Relaxed structures: ScNi4Zn

One point defect at a time was put into ScNi4Zn: Ni vacancy; Zn-on-Ni antisite. The perfect cell has 24 atoms. Its lattice was held, and the atoms relaxed.

A neutral Ni vacancy in ScNi4Zn (F-43m), 24-atom cell, relaxed in r2SCAN:
{"group": "R3m", "cell": {"a": 9.456, "c": 11.581}, "sites": [["Ni", "9b", 0.0831, 0.1661, 0.7907], ["Ni", "9b", 0.1633, 0.0817, 0.4623], ["Ni", "9b", 0.1679, 0.3358, 0.9575], ["Ni", "18c", 0.0827, 0.4148, 0.7913], ["Sc", "3a", 0, 0, 0.0007], ["Sc", "9b", 0.1677, 0.3355, 0.3333], ["Zn", "3a", 0, 0, 0.2506], ["Zn", "9b", 0.1676, 0.3352, 0.5818]]}

A neutral Ni vacancy in ScNi4Zn (F-43m), 24-atom cell, relaxed in PBEsol:
{"group": "R3m", "cell": {"a": 9.42, "c": 11.537}, "sites": [["Ni", "9b", 0.083, 0.1661, 0.7897], ["Ni", "9b", 0.1636, 0.0818, 0.4632], ["Ni", "9b", 0.1679, 0.3358, 0.9575], ["Ni", "18c", 0.0828, 0.4151, 0.7912], ["Sc", "3a", 0, 0, 0.0002], ["Sc", "9b", 0.1675, 0.3349, 0.3335], ["Zn", "3a", 0, 0, 0.2505], ["Zn", "9b", 0.1675, 0.3349, 0.582]]}

A neutral Zn-on-Ni antisite in ScNi4Zn (F-43m), 24-atom cell, relaxed in r2SCAN:
{"group": "R3m", "cell": {"a": 9.456, "c": 11.581}, "sites": [["Ni", "9b", 0.0003, 0.5002, 0.6242], ["Ni", "9b", 0.0845, 0.169, 0.7926], ["Ni", "9b", 0.1664, 0.0832, 0.4578], ["Ni", "18c", 0.084, 0.4163, 0.7921], ["Sc", "3a", 0, 0, 0.0009], ["Sc", "9b", 0.0062, 0.5031, 0.0006], ["Zn", "3a", 0, 0, 0.2478], ["Zn", "3a", 0, 0, 0.6248], ["Zn", "9b", 0.1697, 0.3394, 0.5829]]}

A neutral Zn-on-Ni antisite in ScNi4Zn (F-43m), 24-atom cell, relaxed in PBEsol:
{"group": "R3m", "cell": {"a": 9.42, "c": 11.537}, "sites": [["Ni", "9b", 0.0004, 0.5002, 0.6243], ["Ni", "9b", 0.0844, 0.1688, 0.7925], ["Ni", "9b", 0.1665, 0.0833, 0.4576], ["Ni", "18c", 0.084, 0.4163, 0.7921], ["Sc", "3a", 0, 0, 0.0009], ["Sc", "9b", 0.0061, 0.5031, 0.0006], ["Zn", "3a", 0, 0, 0.2479], ["Zn", "3a", 0, 0, 0.6247], ["Zn", "9b", 0.1697, 0.3395, 0.5829]]}
